Relaxed point defects in GeO2 (P42/mnm)

Each is one defect in a periodic cell, named by the atoms that it adds and removes. Nearby atoms may have rearranged, and its site needn't be the most stable one. Unless it was free, the lattice is the bulk crystal's, which may come from another functional.

Ga in place of one Ge atom (GaGe31O64, charge +1), loosely relaxed in r2SCAN:
96
Lattice="0 8.8211 -5.7402 8.8211 0 -5.7402 -8.8211 0 -5.7402" pbc="T T T"
O 1.076 8.295 -15.859
O 1.31 5.845 -14.411
O -1.289 7.457 -14.391
O 0.874 3.507 -12.923
O -0.834 5.261 -12.927
Ge -2.179 6.63 -12.929
Ge 2.187 6.636 -12.932
O -3.527 7.99 -12.927
O 0.852 7.997 -12.942
O 5.282 7.955 -12.909
Ga 8.517 8.815 -11.571
O -1.344 3.063 -11.486
Ge 0.003 4.396 -11.482
Ge 4.386 4.414 -11.481
O 5.706 5.73 -11.492
O -3.043 5.767 -11.499
O 1.334 5.752 -11.501
O -5.703 7.462 -11.502
O -1.324 7.467 -11.491
O 3.064 7.461 -11.495
O 1.411 0.721 -10.964
O 0.846 3.477 -10.06
O 5.216 3.537 -10.055
O -3.53 3.572 -10.064
O 3.509 5.236 -10.06
O -5.236 5.254 -10.059
Ge -6.492 6.586 -10.074
Ge -2.182 6.615 -10.056
Ge 2.193 6.614 -10.06
Ge 6.575 6.585 -10.052
O 0.867 7.969 -10.061
O -0.943 0.863 -9.995
Ge -2.229 2.215 -10.039
O -0.847 5.252 -10.048
O -3.53 7.953 -10.045
O 5.27 7.964 -10.046
Ge 2.226 2.159 -9.936
O -5.709 3.091 -8.691
Ge -0.067 0.102 -8.574
O -3.12 1.382 -8.596
O 5.763 1.362 -8.613
O -1.367 3.073 -8.594
O 3.065 3.072 -8.578
O 7.448 3.113 -8.636
Ge -4.372 4.423 -8.621
Ge 0.004 4.392 -8.609
Ge 4.392 4.426 -8.609
O -3.064 5.75 -8.62
O 1.344 5.741 -8.631
O 5.747 5.768 -8.606
O -5.72 7.458 -8.615
O -1.356 7.469 -8.613
O 3.071 7.462 -8.627
Ge 0.005 8.816 -8.623
Ge 4.403 8.815 -8.617
O 1.313 1.393 -8.514
Ge -6.509 2.283 -7.312
O -5.318 0.846 -7.159
O 3.555 0.854 -7.172
Ge -2.23 2.22 -7.166
Ge 6.611 2.237 -7.194
O -3.608 3.532 -7.162
O 0.876 3.584 -7.153
O 5.268 3.566 -7.189
O -5.328 5.218 -7.191
O -0.865 5.261 -7.186
O 3.53 5.277 -7.175
Ge -2.221 6.578 -7.186
Ge 2.161 6.655 -7.194
O 0.835 7.97 -7.215
O -0.908 0.868 -7.138
Ge 2.221 2.224 -7.136
O 5.769 1.344 -5.754
Ge 4.434 4.426 -5.765
Ge -4.387 0.002 -5.728
Ge -0.001 0.006 -5.737
Ge 4.411 0 -5.743
O -3.079 1.359 -5.736
O 1.339 1.356 -5.737
O -5.873 2.936 -5.731
O -1.362 3.078 -5.741
O 3.088 3.07 -5.736
Ge -0.01 4.431 -5.742
O 1.319 5.835 -5.714
O -1.398 7.372 -5.737
O -5.203 0.872 -4.259
O -0.85 0.868 -4.312
O 3.547 0.853 -4.314
Ge -2.207 2.215 -4.308
Ge 2.207 2.205 -4.34
O 0.876 3.576 -4.312
O -0.884 5.259 -4.315
Ge -4.366 0.001 -2.855
O 1.378 1.363 -2.88
Ge -0.011 4.417 -2.894
O -0.845 0.964 -1.535

Ga in place of one Ge atom (GaGe77O156, charge -1), relaxed in r2SCAN:
234
Lattice="0 13.2317 2.8701 -13.2317 0 2.8701 8.8211 4.4106 11.4805" pbc="T T T"
Ga 0 0 0
O -5.273 0.858 1.436
Ge -2.185 2.186 1.443
O -0.857 5.274 1.435
O -0.874 0.876 1.486
O -7.475 1.348 2.871
O -11.85 1.381 2.87
O -3.083 1.359 2.884
O 1.356 1.355 2.874
O -10.147 3.085 2.87
O -5.757 3.063 2.872
O -1.36 3.084 2.884
Ge -8.818 4.414 2.87
Ge -4.406 4.407 2.87
Ge -0.004 4.412 2.872
O -7.472 5.759 2.87
O -3.063 5.758 2.872
O 1.348 5.758 2.871
O -5.759 7.473 2.87
O -1.348 7.475 2.872
Ge -4.413 8.818 2.87
Ge 0.004 8.828 2.87
O -3.084 10.147 2.871
O -1.382 11.851 2.871
O -9.668 0.861 4.31
Ge -11.025 2.207 4.296
Ge -6.617 2.206 4.307
Ge -2.204 2.204 4.308
Ge 2.206 2.206 4.3
O -12.372 3.563 4.311
O -7.954 3.56 4.308
O -3.554 3.554 4.312
O 0.86 3.557 4.307
O -9.673 5.278 4.307
O -5.27 5.27 4.305
O -0.856 5.275 4.31
Ge -11.027 6.616 4.305
Ge -6.619 6.618 4.306
Ge -2.205 6.618 4.307
Ge 2.203 6.618 4.305
O -7.966 7.966 4.306
O -3.56 7.955 4.309
O 0.857 7.958 4.306
O -9.684 9.685 4.302
O -5.278 9.673 4.307
O -0.86 9.669 4.31
Ge -6.617 11.028 4.305
Ge -2.207 11.025 4.297
O -3.564 12.372 4.311
O 0.875 12.356 4.355
O -10.164 3.068 5.739
O -5.758 3.064 5.743
O -1.347 3.066 5.744
O 3.064 3.064 5.738
Ge -8.823 4.411 5.74
Ge -4.412 4.413 5.742
Ge 0 4.412 5.74
O -7.475 5.759 5.741
O -3.063 5.758 5.743
O 1.347 5.758 5.741
O -10.17 7.477 5.74
O -5.76 7.475 5.741
O -1.348 7.474 5.744
O 3.062 7.474 5.74
Ge -8.831 8.832 5.74
Ge -4.411 8.823 5.74
Ge 0.003 8.821 5.742
O -11.882 10.165 5.74
O -7.476 10.17 5.741
O -3.068 10.164 5.739
O -10.166 11.884 5.74
O -5.758 11.884 5.742
O -1.355 11.877 5.745
Ge -8.828 13.229 5.74
Ge -4.411 13.236 5.743
Ge 0.001 13.231 5.727
O 1.36 10.147 5.753
Ge -6.616 2.206 7.179
Ge -2.205 2.205 7.175
O -7.962 3.554 7.176
O -3.553 3.553 7.175
O 0.859 3.553 7.174
O 5.265 3.551 7.172
O -9.68 5.272 7.175
O -5.271 5.271 7.175
O -0.858 5.27 7.176
O 3.546 5.266 7.172
Ge -6.62 6.62 7.175
Ge -2.206 6.617 7.178
Ge 2.205 6.615 7.175
O -7.967 7.967 7.173
O -3.554 7.962 7.176
O 0.856 7.957 7.179
O -9.684 9.686 7.177
O -5.271 9.68 7.175
O -0.859 9.676 7.179
O 3.555 9.678 7.182
Ge -11.046 11.046 7.181
Ge -6.618 11.029 7.175
Ge -2.206 11.026 7.172
Ge 2.205 11.027 7.177
O -7.959 12.375 7.176
O -3.557 12.372 7.178
O 0.859 12.373 7.183
O -5.275 14.089 7.18
O -0.858 14.09 7.183
O -5.759 3.063 8.611
O -1.344 3.064 8.607
O 3.063 3.063 8.606
Ge -8.822 4.412 8.609
Ge -4.411 4.412 8.613
Ge 0.001 4.411 8.609
Ge 4.411 4.413 8.608
O -7.477 5.76 8.607
O -3.062 5.759 8.61
O 1.348 5.757 8.61
O 5.737 5.77 8.597
O -5.759 7.478 8.607
O -1.346 7.475 8.612
O 3.064 7.473 8.61
Ge -8.827 8.827 8.609
Ge -4.411 8.822 8.609
Ge 0.001 8.82 8.612
Ge 4.417 8.816 8.612
O -7.474 10.17 8.611
O -3.064 10.168 8.608
O 1.349 10.165 8.614
O -10.148 11.872 8.624
O -5.758 11.885 8.611
O -1.348 11.883 8.611
O 3.067 11.883 8.614
Ge -8.821 13.229 8.612
Ge -4.412 13.232 8.611
Ge 0.001 13.231 8.608
Ge 4.411 13.231 8.612
O -7.473 14.58 8.615
O -3.066 14.579 8.614
O 1.349 14.579 8.61
O -3.553 3.553 10.038
O 0.865 3.554 10.041
O -5.269 5.27 10.038
O -0.854 5.27 10.042
O 3.548 5.267 10.045
Ge -6.615 6.615 10.043
Ge -2.204 6.617 10.049
Ge 2.208 6.614 10.046
Ge 6.635 6.596 10.04
O -7.965 7.965 10.039
O -3.551 7.967 10.042
O 0.861 7.962 10.045
O 5.274 7.957 10.044
O -5.266 9.686 10.042
O -0.856 9.68 10.045
O 3.557 9.675 10.048
Ge -6.615 11.027 10.045
Ge -2.204 11.026 10.043
Ge 2.21 11.023 10.046
O -7.956 12.376 10.049
O -3.553 12.372 10.045
O 0.861 12.371 10.046
O 5.27 12.371 10.046
O -9.675 14.091 10.048
O -5.269 14.09 10.047
O -0.858 14.089 10.046
O 3.552 14.089 10.045
Ge 2.206 15.436 10.042
Ge -4.411 4.411 11.493
Ge 0.001 4.407 11.478
Ge 4.417 4.414 11.481
O -3.055 5.766 11.476
O 1.348 5.758 11.479
O 5.755 5.759 11.481
O -5.77 7.495 11.468
O -1.342 7.479 11.481
O 3.066 7.472 11.48
O 7.473 7.477 11.481
Ge -4.413 8.822 11.479
Ge 0.001 8.82 11.481
Ge 4.421 8.811 11.481
O -7.472 10.168 11.48
O -3.062 10.169 11.477
O 1.349 10.167 11.48
O 5.76 10.166 11.48
O -5.757 11.884 11.48
O -1.347 11.885 11.478
O 3.065 11.884 11.48
Ge -4.411 13.23 11.48
Ge 0.002 13.23 11.479
Ge 4.413 13.232 11.481
O -7.474 14.578 11.483
O -3.063 14.576 11.477
O 1.347 14.579 11.478
O 5.754 14.574 11.482
O -5.286 5.286 12.866
O -0.847 5.271 12.91
Ge -2.204 6.617 12.924
Ge 2.206 6.615 12.916
O -3.55 7.974 12.91
O 0.868 7.969 12.914
O 5.274 7.958 12.919
O -5.267 9.684 12.915
O -0.851 9.688 12.912
O 3.556 9.677 12.915
Ge -6.614 11.025 12.916
Ge -2.205 11.024 12.914
Ge 2.209 11.024 12.915
Ge 6.617 11.026 12.916
O -3.554 12.367 12.911
O 0.86 12.372 12.916
O 5.263 12.364 12.914
O -5.27 14.086 12.913
O -0.856 14.088 12.909
O 3.544 14.083 12.913
O 7.962 14.079 12.91
Ge -6.616 15.436 12.92
Ge -2.207 15.439 12.913
Ge 2.207 15.437 12.914
Ge 6.615 15.436 12.925
O 5.258 16.782 12.91
O -3.062 10.167 14.349
O -5.758 11.885 14.35
O -1.348 11.885 14.349
Ge -4.406 13.231 14.349
O -3.051 14.558 14.336
O 1.347 14.579 14.349
O -5.766 16.287 14.346
O -1.327 16.283 14.337
O 3.064 16.294 14.349
Ge -4.414 8.815 14.351
Ge -0.004 13.236 14.351
O -3.536 16.766 15.735
O -3.553 12.368 15.785
Ge -2.225 15.457 15.778
O 0.863 16.785 15.785
